Relaxed structures from a DFT study of an adlayer of atomic C on Ir(111)

They can include metastable forms and reference structures, such as a clean host or a free molecule. Learned potentials proposed many of the starting structures, and made any amorphous part.

A slab (CIr96), relaxed in rev-vdW-DF2 with the first 64 atoms held:
97
Lattice="10.9144 0 0 -5.4572 9.4522 0 0 0 27.5" pbc="T T F"
Ir 1.364 0.788 6
Ir 4.093 0.788 6
Ir 6.822 0.788 6
Ir 9.55 0.788 6
Ir 0 3.151 6
Ir 2.729 3.151 6
Ir 5.457 3.151 6
Ir 8.186 3.151 6
Ir -1.364 5.514 6
Ir 1.364 5.514 6
Ir 4.093 5.514 6
Ir 6.822 5.514 6
Ir -2.729 7.877 6
Ir 0 7.877 6
Ir 2.729 7.877 6
Ir 5.457 7.877 6
Ir 0 0 8.228
Ir 2.729 0 8.228
Ir 5.457 0 8.228
Ir 8.186 0 8.228
Ir -1.364 2.363 8.228
Ir 1.364 2.363 8.228
Ir 4.093 2.363 8.228
Ir 6.822 2.363 8.228
Ir -2.729 4.726 8.228
Ir 0 4.726 8.228
Ir 2.729 4.726 8.228
Ir 5.457 4.726 8.228
Ir -4.093 7.089 8.228
Ir -1.364 7.089 8.228
Ir 1.364 7.089 8.228
Ir 4.093 7.089 8.228
Ir 0 1.575 10.456
Ir 2.729 1.575 10.456
Ir 5.457 1.575 10.456
Ir 8.186 1.575 10.456
Ir -1.364 3.938 10.456
Ir 1.364 3.938 10.456
Ir 4.093 3.938 10.456
Ir 6.822 3.938 10.456
Ir -2.729 6.301 10.456
Ir 0 6.301 10.456
Ir 2.729 6.301 10.456
Ir 5.457 6.301 10.456
Ir -4.093 8.665 10.456
Ir -1.364 8.665 10.456
Ir 1.364 8.665 10.456
Ir 4.093 8.665 10.456
Ir 1.364 0.788 12.684
Ir 4.093 0.788 12.684
Ir 6.822 0.788 12.684
Ir 9.55 0.788 12.684
Ir 0 3.151 12.684
Ir 2.729 3.151 12.684
Ir 5.457 3.151 12.684
Ir 8.186 3.151 12.684
Ir -1.364 5.514 12.684
Ir 1.364 5.514 12.684
Ir 4.093 5.514 12.684
Ir 6.822 5.514 12.684
Ir -2.729 7.877 12.684
Ir 0 7.877 12.684
Ir 2.729 7.877 12.684
Ir 5.457 7.877 12.684
Ir -1.362 2.364 14.892
Ir 1.37 2.363 14.904
Ir 4.097 2.356 14.896
Ir 6.82 2.363 14.9
Ir -2.712 4.735 14.915
Ir 0.001 4.734 14.908
Ir 2.734 4.723 14.897
Ir 5.465 4.724 14.897
Ir -4.077 7.089 14.91
Ir -1.362 7.087 14.878
Ir 1.356 7.083 14.909
Ir 4.095 7.084 14.903
Ir -5.455 9.45 14.895
Ir -2.722 9.438 14.909
Ir 0 9.433 14.915
Ir 2.728 9.448 14.892
Ir 0.008 1.57 17.081
Ir 2.741 1.579 17.088
Ir 5.471 1.579 17.087
Ir 8.193 1.571 17.079
Ir -1.35 3.875 17.077
Ir 1.387 3.921 17.09
Ir 4.108 3.93 17.083
Ir 6.826 3.924 17.087
Ir 2.755 6.291 17.09
Ir 5.46 6.288 17.088
Ir -4.137 8.69 17.075
Ir 1.425 8.683 17.077
Ir 4.101 8.66 17.081
Ir 0.095 6.245 17.157
Ir -2.793 6.256 17.157
Ir -1.357 8.742 17.157
C -1.341 7.074 18.15

A slab (CIr96), relaxed in rev-vdW-DF2 with the first 64 atoms held:
97
Lattice="10.9144 0 0 -5.4572 9.4522 0 0 0 27.5" pbc="T T F"
Ir 1.364 0.788 6
Ir 4.093 0.788 6
Ir 6.822 0.788 6
Ir 9.55 0.788 6
Ir 0 3.151 6
Ir 2.729 3.151 6
Ir 5.457 3.151 6
Ir 8.186 3.151 6
Ir -1.364 5.514 6
Ir 1.364 5.514 6
Ir 4.093 5.514 6
Ir 6.822 5.514 6
Ir -2.729 7.877 6
Ir 0 7.877 6
Ir 2.729 7.877 6
Ir 5.457 7.877 6
Ir 0 0 8.228
Ir 2.729 0 8.228
Ir 5.457 0 8.228
Ir 8.186 0 8.228
Ir -1.364 2.363 8.228
Ir 1.364 2.363 8.228
Ir 4.093 2.363 8.228
Ir 6.822 2.363 8.228
Ir -2.729 4.726 8.228
Ir 0 4.726 8.228
Ir 2.729 4.726 8.228
Ir 5.457 4.726 8.228
Ir -4.093 7.089 8.228
Ir -1.364 7.089 8.228
Ir 1.364 7.089 8.228
Ir 4.093 7.089 8.228
Ir 0 1.575 10.456
Ir 2.729 1.575 10.456
Ir 5.457 1.575 10.456
Ir 8.186 1.575 10.456
Ir -1.364 3.938 10.456
Ir 1.364 3.938 10.456
Ir 4.093 3.938 10.456
Ir 6.822 3.938 10.456
Ir -2.729 6.301 10.456
Ir 0 6.301 10.456
Ir 2.729 6.301 10.456
Ir 5.457 6.301 10.456
Ir -4.093 8.665 10.456
Ir -1.364 8.665 10.456
Ir 1.364 8.665 10.456
Ir 4.093 8.665 10.456
Ir 1.364 0.788 12.684
Ir 4.093 0.788 12.684
Ir 6.822 0.788 12.684
Ir 9.55 0.788 12.684
Ir 0 3.151 12.684
Ir 2.729 3.151 12.684
Ir 5.457 3.151 12.684
Ir 8.186 3.151 12.684
Ir -1.364 5.514 12.684
Ir 1.364 5.514 12.684
Ir 4.093 5.514 12.684
Ir 6.822 5.514 12.684
Ir -2.729 7.877 12.684
Ir 0 7.877 12.684
Ir 2.729 7.877 12.684
Ir 5.457 7.877 12.684
Ir 1.368 2.36 14.895
Ir 4.1 2.368 14.901
Ir 6.819 2.368 14.902
Ir 9.55 2.36 14.897
Ir 0.002 4.727 14.897
Ir 2.743 4.728 14.901
Ir 5.462 4.748 14.911
Ir 8.179 4.729 14.897
Ir -1.37 7.088 14.902
Ir 1.371 7.089 14.901
Ir 4.111 7.078 14.907
Ir 6.804 7.074 14.911
Ir -2.73 9.443 14.901
Ir 2.731 9.445 14.901
Ir 5.462 9.438 14.901
Ir 0.001 9.451 14.899
Ir 0.01 1.573 17.077
Ir 2.74 1.567 17.083
Ir 5.467 1.568 17.078
Ir 8.198 1.568 17.08
Ir -1.352 3.93 17.081
Ir 1.371 3.929 17.078
Ir 4.09 3.929 17.078
Ir 6.846 3.923 17.079
Ir -2.704 6.286 17.079
Ir 0.012 6.293 17.08
Ir 2.728 6.29 17.079
Ir -4.087 8.669 17.078
Ir -1.354 8.658 17.079
Ir 1.371 8.659 17.08
Ir 4.101 8.669 17.079
Ir 5.468 6.293 17.582
C 5.47 6.291 19.289

A slab (C4Ir96), relaxed in rev-vdW-DF2 with the first 64 atoms held:
100
Lattice="10.9144 0 0 -5.4572 9.4522 0 0 0 27.5" pbc="T T F"
Ir 1.364 0.788 6
Ir 4.093 0.788 6
Ir 6.822 0.788 6
Ir 9.55 0.788 6
Ir 0 3.151 6
Ir 2.729 3.151 6
Ir 5.457 3.151 6
Ir 8.186 3.151 6
Ir -1.364 5.514 6
Ir 1.364 5.514 6
Ir 4.093 5.514 6
Ir 6.822 5.514 6
Ir -2.729 7.877 6
Ir 0 7.877 6
Ir 2.729 7.877 6
Ir 5.457 7.877 6
Ir 0 0 8.228
Ir 2.729 0 8.228
Ir 5.457 0 8.228
Ir 8.186 0 8.228
Ir -1.364 2.363 8.228
Ir 1.364 2.363 8.228
Ir 4.093 2.363 8.228
Ir 6.822 2.363 8.228
Ir -2.729 4.726 8.228
Ir 0 4.726 8.228
Ir 2.729 4.726 8.228
Ir 5.457 4.726 8.228
Ir -4.093 7.089 8.228
Ir -1.364 7.089 8.228
Ir 1.364 7.089 8.228
Ir 4.093 7.089 8.228
Ir 0 1.575 10.456
Ir 2.729 1.575 10.456
Ir 5.457 1.575 10.456
Ir 8.186 1.575 10.456
Ir -1.364 3.938 10.456
Ir 1.364 3.938 10.456
Ir 4.093 3.938 10.456
Ir 6.822 3.938 10.456
Ir -2.729 6.301 10.456
Ir 0 6.301 10.456
Ir 2.729 6.301 10.456
Ir 5.457 6.301 10.456
Ir -4.093 8.665 10.456
Ir -1.364 8.665 10.456
Ir 1.364 8.665 10.456
Ir 4.093 8.665 10.456
Ir 1.364 0.788 12.684
Ir 4.093 0.788 12.684
Ir 6.822 0.788 12.684
Ir 9.55 0.788 12.684
Ir 0 3.151 12.684
Ir 2.729 3.151 12.684
Ir 5.457 3.151 12.684
Ir 8.186 3.151 12.684
Ir -1.364 5.514 12.684
Ir 1.364 5.514 12.684
Ir 4.093 5.514 12.684
Ir 6.822 5.514 12.684
Ir -2.729 7.877 12.684
Ir 0 7.877 12.684
Ir 2.729 7.877 12.684
Ir 5.457 7.877 12.684
Ir 2.732 0 14.906
Ir 8.189 0 14.906
Ir -1.363 2.36 14.906
Ir 1.366 2.362 14.875
Ir 4.095 2.36 14.906
Ir 6.823 2.362 14.875
Ir -2.719 4.72 14.912
Ir 0.004 4.726 14.906
Ir 2.739 4.72 14.913
Ir 5.461 4.726 14.906
Ir -4.091 7.086 14.906
Ir -1.363 7.088 14.875
Ir 1.366 7.086 14.906
Ir 4.094 7.088 14.875
Ir -5.447 9.446 14.913
Ir 0.01 9.446 14.913
Ir -1.354 3.932 17.061
Ir 4.103 3.932 17.061
Ir -4.082 8.658 17.061
Ir 1.375 8.658 17.061
Ir -0.036 1.543 17.165
Ir 2.789 1.54 17.165
Ir 5.422 1.543 17.165
Ir 8.246 1.54 17.164
Ir 1.374 3.985 17.165
Ir 6.831 3.985 17.166
Ir -2.764 6.269 17.165
Ir 0.061 6.266 17.165
Ir 2.693 6.269 17.165
Ir 5.518 6.266 17.165
Ir -1.355 8.711 17.165
Ir 4.103 8.711 17.166
C 1.38 2.354 18.226
C 6.838 2.354 18.225
C -1.349 7.08 18.226
C 4.109 7.08 18.226

A slab (C4Ir96), relaxed in rev-vdW-DF2 with the first 64 atoms held:
100
Lattice="10.9144 0 0 -5.4572 9.4522 0 0 0 27.5" pbc="T T F"
Ir 1.364 0.788 6
Ir 4.093 0.788 6
Ir 6.822 0.788 6
Ir 9.55 0.788 6
Ir 0 3.151 6
Ir 2.729 3.151 6
Ir 5.457 3.151 6
Ir 8.186 3.151 6
Ir -1.364 5.514 6
Ir 1.364 5.514 6
Ir 4.093 5.514 6
Ir 6.822 5.514 6
Ir -2.729 7.877 6
Ir 0 7.877 6
Ir 2.729 7.877 6
Ir 5.457 7.877 6
Ir 0 0 8.228
Ir 2.729 0 8.228
Ir 5.457 0 8.228
Ir 8.186 0 8.228
Ir -1.364 2.363 8.228
Ir 1.364 2.363 8.228
Ir 4.093 2.363 8.228
Ir 6.822 2.363 8.228
Ir -2.729 4.726 8.228
Ir 0 4.726 8.228
Ir 2.729 4.726 8.228
Ir 5.457 4.726 8.228
Ir -4.093 7.089 8.228
Ir -1.364 7.089 8.228
Ir 1.364 7.089 8.228
Ir 4.093 7.089 8.228
Ir 0 1.575 10.456
Ir 2.729 1.575 10.456
Ir 5.457 1.575 10.456
Ir 8.186 1.575 10.456
Ir -1.364 3.938 10.456
Ir 1.364 3.938 10.456
Ir 4.093 3.938 10.456
Ir 6.822 3.938 10.456
Ir -2.729 6.301 10.456
Ir 0 6.301 10.456
Ir 2.729 6.301 10.456
Ir 5.457 6.301 10.456
Ir -4.093 8.665 10.456
Ir -1.364 8.665 10.456
Ir 1.364 8.665 10.456
Ir 4.093 8.665 10.456
Ir 1.364 0.788 12.684
Ir 4.093 0.788 12.684
Ir 6.822 0.788 12.684
Ir 9.55 0.788 12.684
Ir 0 3.151 12.684
Ir 2.729 3.151 12.684
Ir 5.457 3.151 12.684
Ir 8.186 3.151 12.684
Ir -1.364 5.514 12.684
Ir 1.364 5.514 12.684
Ir 4.093 5.514 12.684
Ir 6.822 5.514 12.684
Ir -2.729 7.877 12.684
Ir 0 7.877 12.684
Ir 2.729 7.877 12.684
Ir 5.457 7.877 12.684
Ir 2.737 0.005 14.901
Ir -1.356 2.368 14.901
Ir 1.367 2.362 14.867
Ir 4.093 2.353 14.901
Ir 6.837 2.354 14.926
Ir -2.726 4.725 14.867
Ir 0 4.716 14.901
Ir 2.744 4.717 14.926
Ir 5.466 4.731 14.901
Ir -1.349 7.08 14.926
Ir 1.373 7.095 14.901
Ir 4.095 7.088 14.867
Ir 6.821 7.079 14.901
Ir -5.442 9.443 14.926
Ir 2.728 9.442 14.901
Ir 0.002 9.451 14.867
Ir 8.23 1.55 17.074
Ir 2.763 1.555 17.138
Ir -1.33 3.918 17.137
Ir 4.137 3.913 17.075
Ir 0.044 6.276 17.075
Ir 5.492 6.281 17.138
Ir -4.048 8.639 17.075
Ir 1.399 8.644 17.137
Ir -0.047 1.545 17.169
Ir 5.461 1.631 17.169
Ir 6.775 3.908 17.169
Ir 1.368 3.994 17.169
Ir 2.682 6.271 17.169
Ir -2.725 6.357 17.169
Ir -1.411 8.634 17.169
Ir 4.096 8.72 17.169
C 1.379 2.354 18.219
C -2.714 4.718 18.219
C 4.108 7.08 18.22
C 0.015 9.444 18.219

A slab (C4Ir96), relaxed in rev-vdW-DF2 with the first 64 atoms held:
100
Lattice="10.9144 0 0 -5.4572 9.4522 0 0 0 27.5" pbc="T T F"
Ir 1.364 0.788 6
Ir 4.093 0.788 6
Ir 6.822 0.788 6
Ir 9.55 0.788 6
Ir 0 3.151 6
Ir 2.729 3.151 6
Ir 5.457 3.151 6
Ir 8.186 3.151 6
Ir -1.364 5.514 6
Ir 1.364 5.514 6
Ir 4.093 5.514 6
Ir 6.822 5.514 6
Ir -2.729 7.877 6
Ir 0 7.877 6
Ir 2.729 7.877 6
Ir 5.457 7.877 6
Ir 0 0 8.228
Ir 2.729 0 8.228
Ir 5.457 0 8.228
Ir 8.186 0 8.228
Ir -1.364 2.363 8.228
Ir 1.364 2.363 8.228
Ir 4.093 2.363 8.228
Ir 6.822 2.363 8.228
Ir -2.729 4.726 8.228
Ir 0 4.726 8.228
Ir 2.729 4.726 8.228
Ir 5.457 4.726 8.228
Ir -4.093 7.089 8.228
Ir -1.364 7.089 8.228
Ir 1.364 7.089 8.228
Ir 4.093 7.089 8.228
Ir 0 1.575 10.456
Ir 2.729 1.575 10.456
Ir 5.457 1.575 10.456
Ir 8.186 1.575 10.456
Ir -1.364 3.938 10.456
Ir 1.364 3.938 10.456
Ir 4.093 3.938 10.456
Ir 6.822 3.938 10.456
Ir -2.729 6.301 10.456
Ir 0 6.301 10.456
Ir 2.729 6.301 10.456
Ir 5.457 6.301 10.456
Ir -4.093 8.665 10.456
Ir -1.364 8.665 10.456
Ir 1.364 8.665 10.456
Ir 4.093 8.665 10.456
Ir 1.364 0.788 12.684
Ir 4.093 0.788 12.684
Ir 6.822 0.788 12.684
Ir 9.55 0.788 12.684
Ir 0 3.151 12.684
Ir 2.729 3.151 12.684
Ir 5.457 3.151 12.684
Ir 8.186 3.151 12.684
Ir -1.364 5.514 12.684
Ir 1.364 5.514 12.684
Ir 4.093 5.514 12.684
Ir 6.822 5.514 12.684
Ir -2.729 7.877 12.684
Ir 0 7.877 12.684
Ir 2.729 7.877 12.684
Ir 5.457 7.877 12.684
Ir -0.003 0.004 14.895
Ir 2.723 0.003 14.902
Ir 5.468 0.005 14.889
Ir 8.195 0.005 14.873
Ir -1.355 2.358 14.91
Ir 1.36 2.364 14.895
Ir 4.103 2.366 14.897
Ir 6.828 2.363 14.917
Ir -2.726 4.721 14.917
Ir 0 4.716 14.873
Ir 2.733 4.719 14.91
Ir 5.461 4.724 14.877
Ir -1.363 7.077 14.889
Ir 1.376 7.083 14.913
Ir 4.101 7.089 14.91
Ir 6.824 7.08 14.897
Ir 5.426 1.544 17.062
Ir 1.426 3.926 17.148
Ir -2.717 6.345 17.062
Ir 2.744 6.293 17.06
Ir -1.317 8.637 17.085
Ir 4.135 8.618 17.149
Ir 0.004 1.573 17.201
Ir 2.803 1.576 17.219
Ir 8.204 1.622 17.163
Ir -1.395 3.9 17.163
Ir 4.05 3.888 17.16
Ir 6.88 3.905 17.155
Ir -0.004 6.363 17.156
Ir 5.479 6.364 17.16
Ir -4.056 8.6 17.219
Ir 1.309 8.637 17.156
C 0.03 4.735 18.208
C 5.466 4.721 18.201
C 2.736 9.423 18.208
C 1.373 0.783 18.286

A slab (C4Ir96), relaxed in rev-vdW-DF2 with the first 64 atoms held:
100
Lattice="10.9144 0 0 -5.4572 9.4522 0 0 0 27.5" pbc="T T F"
Ir 1.364 0.788 6
Ir 4.093 0.788 6
Ir 6.822 0.788 6
Ir 9.55 0.788 6
Ir 0 3.151 6
Ir 2.729 3.151 6
Ir 5.457 3.151 6
Ir 8.186 3.151 6
Ir -1.364 5.514 6
Ir 1.364 5.514 6
Ir 4.093 5.514 6
Ir 6.822 5.514 6
Ir -2.729 7.877 6
Ir 0 7.877 6
Ir 2.729 7.877 6
Ir 5.457 7.877 6
Ir 0 0 8.228
Ir 2.729 0 8.228
Ir 5.457 0 8.228
Ir 8.186 0 8.228
Ir -1.364 2.363 8.228
Ir 1.364 2.363 8.228
Ir 4.093 2.363 8.228
Ir 6.822 2.363 8.228
Ir -2.729 4.726 8.228
Ir 0 4.726 8.228
Ir 2.729 4.726 8.228
Ir 5.457 4.726 8.228
Ir -4.093 7.089 8.228
Ir -1.364 7.089 8.228
Ir 1.364 7.089 8.228
Ir 4.093 7.089 8.228
Ir 0 1.575 10.456
Ir 2.729 1.575 10.456
Ir 5.457 1.575 10.456
Ir 8.186 1.575 10.456
Ir -1.364 3.938 10.456
Ir 1.364 3.938 10.456
Ir 4.093 3.938 10.456
Ir 6.822 3.938 10.456
Ir -2.729 6.301 10.456
Ir 0 6.301 10.456
Ir 2.729 6.301 10.456
Ir 5.457 6.301 10.456
Ir -4.093 8.665 10.456
Ir -1.364 8.665 10.456
Ir 1.364 8.665 10.456
Ir 4.093 8.665 10.456
Ir 1.364 0.788 12.684
Ir 4.093 0.788 12.684
Ir 6.822 0.788 12.684
Ir 9.55 0.788 12.684
Ir 0 3.151 12.684
Ir 2.729 3.151 12.684
Ir 5.457 3.151 12.684
Ir 8.186 3.151 12.684
Ir -1.364 5.514 12.684
Ir 1.364 5.514 12.684
Ir 4.093 5.514 12.684
Ir 6.822 5.514 12.684
Ir -2.729 7.877 12.684
Ir 0 7.877 12.684
Ir 2.729 7.877 12.684
Ir 5.457 7.877 12.684
Ir 2.738 0.01 14.899
Ir 5.468 0.001 14.864
Ir 6.834 2.348 14.914
Ir -1.352 2.359 14.899
Ir 1.362 2.365 14.87
Ir 4.09 2.355 14.9
Ir -2.723 4.715 14.889
Ir 0.011 4.713 14.889
Ir 2.744 4.721 14.926
Ir 5.461 4.725 14.902
Ir -1.342 7.09 14.911
Ir 1.376 7.098 14.912
Ir 4.093 7.088 14.871
Ir 6.816 7.081 14.892
Ir -5.449 9.44 14.921
Ir 2.731 9.445 14.906
Ir 2.767 1.554 17.131
Ir 4.146 3.919 17.072
Ir 0.001 6.24 17.078
Ir -2.717 6.336 17.082
Ir -4.052 8.626 17.065
Ir 1.401 8.652 17.136
Ir -0.011 1.529 17.152
Ir 5.438 1.616 17.154
Ir 8.235 1.553 17.206
Ir -1.357 3.995 17.2
Ir 1.358 3.997 17.16
Ir 6.778 3.951 17.232
Ir 2.679 6.272 17.16
Ir 5.541 6.254 17.152
Ir -1.418 8.613 17.165
Ir 4.098 8.721 17.168
C 1.382 2.351 18.214
C 4.12 7.068 18.193
C -0.003 9.441 18.209
C 8.204 3.163 18.303

A slab (C6Ir96), relaxed in rev-vdW-DF2 with the first 64 atoms held:
102
Lattice="10.9144 0 0 -5.4572 9.4522 0 0 0 27.5" pbc="T T F"
Ir 1.364 0.788 6
Ir 4.093 0.788 6
Ir 6.822 0.788 6
Ir 9.55 0.788 6
Ir 0 3.151 6
Ir 2.729 3.151 6
Ir 5.457 3.151 6
Ir 8.186 3.151 6
Ir -1.364 5.514 6
Ir 1.364 5.514 6
Ir 4.093 5.514 6
Ir 6.822 5.514 6
Ir -2.729 7.877 6
Ir 0 7.877 6
Ir 2.729 7.877 6
Ir 5.457 7.877 6
Ir 0 0 8.228
Ir 2.729 0 8.228
Ir 5.457 0 8.228
Ir 8.186 0 8.228
Ir -1.364 2.363 8.228
Ir 1.364 2.363 8.228
Ir 4.093 2.363 8.228
Ir 6.822 2.363 8.228
Ir -2.729 4.726 8.228
Ir 0 4.726 8.228
Ir 2.729 4.726 8.228
Ir 5.457 4.726 8.228
Ir -4.093 7.089 8.228
Ir -1.364 7.089 8.228
Ir 1.364 7.089 8.228
Ir 4.093 7.089 8.228
Ir 0 1.575 10.456
Ir 2.729 1.575 10.456
Ir 5.457 1.575 10.456
Ir 8.186 1.575 10.456
Ir -1.364 3.938 10.456
Ir 1.364 3.938 10.456
Ir 4.093 3.938 10.456
Ir 6.822 3.938 10.456
Ir -2.729 6.301 10.456
Ir 0 6.301 10.456
Ir 2.729 6.301 10.456
Ir 5.457 6.301 10.456
Ir -4.093 8.665 10.456
Ir -1.364 8.665 10.456
Ir 1.364 8.665 10.456
Ir 4.093 8.665 10.456
Ir 1.364 0.788 12.684
Ir 4.093 0.788 12.684
Ir 6.822 0.788 12.684
Ir 9.55 0.788 12.684
Ir 0 3.151 12.684
Ir 2.729 3.151 12.684
Ir 5.457 3.151 12.684
Ir 8.186 3.151 12.684
Ir -1.364 5.514 12.684
Ir 1.364 5.514 12.684
Ir 4.093 5.514 12.684
Ir 6.822 5.514 12.684
Ir -2.729 7.877 12.684
Ir 0 7.877 12.684
Ir 2.729 7.877 12.684
Ir 5.457 7.877 12.684
Ir 8.184 0.002 14.872
Ir 6.826 2.346 14.916
Ir -1.345 2.366 14.916
Ir 1.365 2.371 14.86
Ir 4.095 2.369 14.903
Ir 0.003 4.716 14.87
Ir 2.725 4.721 14.915
Ir 5.469 4.726 14.875
Ir 8.177 4.732 14.914
Ir -1.348 7.085 14.906
Ir 1.373 7.092 14.918
Ir 4.102 7.083 14.913
Ir 6.818 7.081 14.864
Ir -2.719 9.446 14.916
Ir 0.013 9.447 14.861
Ir 5.459 9.442 14.905
Ir -0.005 1.532 17.141
Ir 2.767 1.552 17.136
Ir 5.449 1.598 17.14
Ir 4.065 3.909 17.144
Ir -2.679 6.303 17.137
Ir 0.014 6.331 17.141
Ir 2.746 6.292 17.063
Ir -1.376 8.644 17.146
Ir 4.137 8.636 17.14
Ir -4.077 8.692 17.145
Ir 8.238 1.63 17.169
Ir -1.428 3.935 17.17
Ir 6.86 3.867 17.167
Ir 1.401 3.965 17.263
Ir 5.429 6.303 17.271
Ir 1.393 8.617 17.26
C 5.37 0.052 18.276
C 8.326 0.054 18.283
C 1.379 2.239 18.271
C 5.453 4.579 18.281
C -0.108 4.802 18.283
C -3.979 7.145 18.276

A slab (C6Ir96), relaxed in rev-vdW-DF2 with the first 64 atoms held:
102
Lattice="10.9144 0 0 -5.4572 9.4522 0 0 0 27.5" pbc="T T F"
Ir 1.364 0.788 6
Ir 4.093 0.788 6
Ir 6.822 0.788 6
Ir 9.55 0.788 6
Ir 0 3.151 6
Ir 2.729 3.151 6
Ir 5.457 3.151 6
Ir 8.186 3.151 6
Ir -1.364 5.514 6
Ir 1.364 5.514 6
Ir 4.093 5.514 6
Ir 6.822 5.514 6
Ir -2.729 7.877 6
Ir 0 7.877 6
Ir 2.729 7.877 6
Ir 5.457 7.877 6
Ir 0 0 8.228
Ir 2.729 0 8.228
Ir 5.457 0 8.228
Ir 8.186 0 8.228
Ir -1.364 2.363 8.228
Ir 1.364 2.363 8.228
Ir 4.093 2.363 8.228
Ir 6.822 2.363 8.228
Ir -2.729 4.726 8.228
Ir 0 4.726 8.228
Ir 2.729 4.726 8.228
Ir 5.457 4.726 8.228
Ir -4.093 7.089 8.228
Ir -1.364 7.089 8.228
Ir 1.364 7.089 8.228
Ir 4.093 7.089 8.228
Ir 0 1.575 10.456
Ir 2.729 1.575 10.456
Ir 5.457 1.575 10.456
Ir 8.186 1.575 10.456
Ir -1.364 3.938 10.456
Ir 1.364 3.938 10.456
Ir 4.093 3.938 10.456
Ir 6.822 3.938 10.456
Ir -2.729 6.301 10.456
Ir 0 6.301 10.456
Ir 2.729 6.301 10.456
Ir 5.457 6.301 10.456
Ir -4.093 8.665 10.456
Ir -1.364 8.665 10.456
Ir 1.364 8.665 10.456
Ir 4.093 8.665 10.456
Ir 1.364 0.788 12.684
Ir 4.093 0.788 12.684
Ir 6.822 0.788 12.684
Ir 9.55 0.788 12.684
Ir 0 3.151 12.684
Ir 2.729 3.151 12.684
Ir 5.457 3.151 12.684
Ir 8.186 3.151 12.684
Ir -1.364 5.514 12.684
Ir 1.364 5.514 12.684
Ir 4.093 5.514 12.684
Ir 6.822 5.514 12.684
Ir -2.729 7.877 12.684
Ir 0 7.877 12.684
Ir 2.729 7.877 12.684
Ir 5.457 7.877 12.684
Ir 2.738 0.001 14.909
Ir -1.35 2.368 14.916
Ir 1.355 2.371 14.869
Ir 4.087 2.36 14.888
Ir 6.833 2.35 14.897
Ir 0.002 4.715 14.874
Ir 2.731 4.716 14.93
Ir 5.459 4.738 14.906
Ir 8.182 4.723 14.916
Ir -1.352 7.085 14.911
Ir 1.375 7.082 14.915
Ir 4.108 7.09 14.869
Ir 6.818 7.082 14.86
Ir -5.447 9.432 14.916
Ir 0.007 9.449 14.854
Ir 2.725 9.446 14.896
Ir 2.785 1.556 17.131
Ir 5.443 1.627 17.148
Ir 4.153 3.918 17.072
Ir -2.677 6.313 17.129
Ir 0.021 6.338 17.143
Ir 2.717 6.285 17.132
Ir -4.052 8.692 17.14
Ir 1.411 8.669 17.133
Ir 0.008 1.505 17.16
Ir 8.25 1.556 17.204
Ir 6.787 3.915 17.214
Ir -1.361 8.647 17.152
Ir 4.076 8.736 17.163
Ir 1.416 3.944 17.257
Ir -1.393 3.96 17.32
Ir 5.474 6.244 17.253
C 5.478 0.023 18.232
C 1.402 2.208 18.279
C 0.018 4.853 18.329
C -3.962 7.139 18.273
C 3.997 7.146 18.259
C 8.081 3.073 18.374

A slab (C6Ir96), relaxed in rev-vdW-DF2 with the first 64 atoms held:
102
Lattice="10.9144 0 0 -5.4572 9.4522 0 0 0 27.5" pbc="T T F"
Ir 1.364 0.788 6
Ir 4.093 0.788 6
Ir 6.822 0.788 6
Ir 9.55 0.788 6
Ir 0 3.151 6
Ir 2.729 3.151 6
Ir 5.457 3.151 6
Ir 8.186 3.151 6
Ir -1.364 5.514 6
Ir 1.364 5.514 6
Ir 4.093 5.514 6
Ir 6.822 5.514 6
Ir -2.729 7.877 6
Ir 0 7.877 6
Ir 2.729 7.877 6
Ir 5.457 7.877 6
Ir 0 0 8.228
Ir 2.729 0 8.228
Ir 5.457 0 8.228
Ir 8.186 0 8.228
Ir -1.364 2.363 8.228
Ir 1.364 2.363 8.228
Ir 4.093 2.363 8.228
Ir 6.822 2.363 8.228
Ir -2.729 4.726 8.228
Ir 0 4.726 8.228
Ir 2.729 4.726 8.228
Ir 5.457 4.726 8.228
Ir -4.093 7.089 8.228
Ir -1.364 7.089 8.228
Ir 1.364 7.089 8.228
Ir 4.093 7.089 8.228
Ir 0 1.575 10.456
Ir 2.729 1.575 10.456
Ir 5.457 1.575 10.456
Ir 8.186 1.575 10.456
Ir -1.364 3.938 10.456
Ir 1.364 3.938 10.456
Ir 4.093 3.938 10.456
Ir 6.822 3.938 10.456
Ir -2.729 6.301 10.456
Ir 0 6.301 10.456
Ir 2.729 6.301 10.456
Ir 5.457 6.301 10.456
Ir -4.093 8.665 10.456
Ir -1.364 8.665 10.456
Ir 1.364 8.665 10.456
Ir 4.093 8.665 10.456
Ir 1.364 0.788 12.684
Ir 4.093 0.788 12.684
Ir 6.822 0.788 12.684
Ir 9.55 0.788 12.684
Ir 0 3.151 12.684
Ir 2.729 3.151 12.684
Ir 5.457 3.151 12.684
Ir 8.186 3.151 12.684
Ir -1.364 5.514 12.684
Ir 1.364 5.514 12.684
Ir 4.093 5.514 12.684
Ir 6.822 5.514 12.684
Ir -2.729 7.877 12.684
Ir 0 7.877 12.684
Ir 2.729 7.877 12.684
Ir 5.457 7.877 12.684
Ir 9.546 2.343 14.912
Ir 1.376 2.359 14.898
Ir 4.098 2.371 14.866
Ir 6.818 2.367 14.9
Ir -2.724 4.734 14.869
Ir -0.016 4.734 14.896
Ir 2.735 4.723 14.903
Ir 5.465 4.731 14.913
Ir -4.08 7.086 14.907
Ir -1.369 7.079 14.868
Ir 1.373 7.099 14.895
Ir 4.099 7.101 14.91
Ir -2.725 9.444 14.914
Ir 0.006 9.446 14.917
Ir 2.738 9.447 14.863
Ir 5.457 9.449 14.866
Ir 2.713 1.548 17.14
Ir 5.483 1.552 17.14
Ir 8.167 1.593 17.135
Ir 1.308 3.937 17.08
Ir 6.83 3.892 17.137
Ir 0.1 6.267 17.146
Ir -4.041 8.625 17.129
Ir 1.351 8.621 17.136
Ir -1.345 8.67 17.143
Ir 0.062 1.637 17.163
Ir -1.306 3.866 17.156
Ir 2.719 6.246 17.205
Ir 5.475 6.296 17.194
Ir 4.118 8.652 17.218
Ir 4.101 3.943 17.325
Ir -2.748 6.293 17.256
C 0.138 0.048 18.261
C 8.1 0.039 18.26
C 4.094 2.233 18.288
C 8.198 4.563 18.281
C -1.228 7.122 18.263
C 4.12 5.627 18.385
